Relaxed crystal structures

Zr2MoBN2 (Cmcm), relaxed in r2SCAN:
{"group": "Cmcm", "cell": {"a": 3.201, "b": 27.067, "c": 3.183}, "sites": [["Mo", "4c", 0, 0.044, 0.25], ["N", "4c", 0, 0.1245, 0.25], ["Zr", "4c", 0, 0.2083, 0.25], ["N", "4c", 0, 0.2954, 0.25], ["Zr", "4c", 0, 0.382, 0.25], ["B", "4c", 0, 0.4809, 0.25]]}

Zr2MoBCN (Cmcm), relaxed in r2SCAN:
{"group": "Cmcm", "cell": {"a": 3.247, "b": 27.039, "c": 3.229}, "sites": [["Mo", "4c", 0, 0.0441, 0.25], ["C", "4c", 0, 0.1231, 0.25], ["Zr", "4c", 0, 0.2045, 0.25], ["N", "4c", 0, 0.2919, 0.25], ["Zr", "4c", 0, 0.3799, 0.25], ["B", "4c", 0, 0.4807, 0.25]]}

Zr2MoCN (P4/nmm), relaxed in r2SCAN:
{"group": "P4/nmm", "origin": 2, "cell": {"a": 3.288, "c": 12.337}, "sites": [["Mo", "2c", 0.25, 0.25, 0.0499], ["C", "2c", 0.25, 0.25, 0.2208], ["Zr", "2c", 0.25, 0.25, 0.4022], ["N", "2c", 0.25, 0.25, 0.5914], ["Zr", "2c", 0.25, 0.25, 0.7809]]}

Zr4MoRuC2N2 (Pmma), relaxed in r2SCAN:
{"group": "Pmma", "cell": {"a": 4.613, "b": 4.604, "c": 12.308}, "sites": [["Mo", "2e", 0.25, 0, 0.0511], ["C", "2e", 0.25, 0, 0.2207], ["Zr", "2e", 0.25, 0, 0.4014], ["N", "2e", 0.25, 0, 0.5922], ["Zr", "2e", 0.25, 0, 0.7825], ["Ru", "2f", 0.25, 0.5, 0.9411], ["C", "2f", 0.25, 0.5, 0.7767], ["Zr", "2f", 0.25, 0.5, 0.5988], ["N", "2f", 0.25, 0.5, 0.4085], ["Zr", "2f", 0.25, 0.5, 0.216]]}

Zr4TaMoC2N2 (Pmma), relaxed in r2SCAN:
{"group": "Pmma", "cell": {"a": 4.686, "b": 4.68, "c": 12.417}, "sites": [["Mo", "2e", 0.25, 0, 0.0513], ["C", "2e", 0.25, 0, 0.2226], ["Zr", "2e", 0.25, 0, 0.4027], ["N", "2e", 0.25, 0, 0.5908], ["Zr", "2e", 0.25, 0, 0.7786], ["Ta", "2f", 0.25, 0.5, 0.9502], ["C", "2f", 0.25, 0.5, 0.7759], ["Zr", "2f", 0.25, 0.5, 0.596], ["N", "2f", 0.25, 0.5, 0.4082], ["Zr", "2f", 0.25, 0.5, 0.2211]]}

Zr4VMoC2N2 (Pmma), relaxed in r2SCAN:
{"group": "Pmma", "cell": {"a": 4.642, "b": 4.637, "c": 12.197}, "sites": [["Mo", "2e", 0.25, 0, 0.0474], ["C", "2e", 0.25, 0, 0.2189], ["Zr", "2e", 0.25, 0, 0.4011], ["N", "2e", 0.25, 0, 0.593], ["Zr", "2e", 0.25, 0, 0.7845], ["V", "2f", 0.25, 0.5, 0.9542], ["C", "2f", 0.25, 0.5, 0.7853], ["Zr", "2f", 0.25, 0.5, 0.5989], ["N", "2f", 0.25, 0.5, 0.4069], ["Zr", "2f", 0.25, 0.5, 0.2149]]}

Zr4WMoC2N2 (Pmma), relaxed in r2SCAN:
{"group": "Pmma", "cell": {"a": 4.652, "b": 4.651, "c": 12.343}, "sites": [["Mo", "2e", 0.25, 0, 0.0507], ["C", "2e", 0.25, 0, 0.2214], ["Zr", "2e", 0.25, 0, 0.4021], ["N", "2e", 0.25, 0, 0.591], ["Zr", "2e", 0.25, 0, 0.781], ["W", "2f", 0.25, 0.5, 0.9496], ["C", "2f", 0.25, 0.5, 0.7796], ["Zr", "2f", 0.25, 0.5, 0.5982], ["N", "2f", 0.25, 0.5, 0.4087], ["Zr", "2f", 0.25, 0.5, 0.2187]]}

Zr4NbMoC2N2 (Pmma), relaxed in r2SCAN:
{"group": "Pmma", "cell": {"a": 4.681, "b": 4.676, "c": 12.435}, "sites": [["Mo", "2e", 0.25, 0, 0.0513], ["C", "2e", 0.25, 0, 0.2228], ["Zr", "2e", 0.25, 0, 0.4029], ["N", "2e", 0.25, 0, 0.5908], ["Zr", "2e", 0.25, 0, 0.7784], ["Nb", "2f", 0.25, 0.5, 0.9511], ["C", "2f", 0.25, 0.5, 0.7752], ["Zr", "2f", 0.25, 0.5, 0.5957], ["N", "2f", 0.25, 0.5, 0.4084], ["Zr", "2f", 0.25, 0.5, 0.2219]]}

Zr4MoC2N2 (I4/mmm), relaxed in r2SCAN:
{"group": "I4/mmm", "cell": {"a": 3.271, "c": 22.24}, "sites": [["Mo", "2a", 0, 0, 0], ["C", "4e", 0, 0, 0.0957], ["Zr", "4e", 0, 0, 0.1953], ["N", "4e", 0, 0, 0.3013], ["Zr", "4e", 0, 0, 0.4072]]}

Zr4Mo3C2N2 (I4/mmm), relaxed in r2SCAN:
{"group": "I4/mmm", "cell": {"a": 3.267, "c": 27.941}, "sites": [["Mo", "2a", 0, 0, 0], ["Zr", "4e", 0, 0, 0.1248], ["N", "4e", 0, 0, 0.2097], ["Zr", "4e", 0, 0, 0.2937], ["C", "4e", 0, 0, 0.3731], ["Mo", "4e", 0, 0, 0.4481]]}

Zr2MoCN (Pmma), relaxed in r2SCAN:
{"group": "Pmma", "cell": {"a": 4.638, "b": 4.636, "c": 12.392}, "sites": [["Mo", "2e", 0.25, 0, 0.0502], ["C", "2e", 0.25, 0, 0.2215], ["Zr", "2e", 0.25, 0, 0.4025], ["N", "2e", 0.25, 0, 0.5945], ["Zr", "2e", 0.25, 0, 0.7836], ["Mo", "2f", 0.25, 0.5, 0.9492], ["N", "2f", 0.25, 0.5, 0.776], ["Zr", "2f", 0.25, 0.5, 0.5941], ["C", "2f", 0.25, 0.5, 0.4069], ["Zr", "2f", 0.25, 0.5, 0.2174]]}
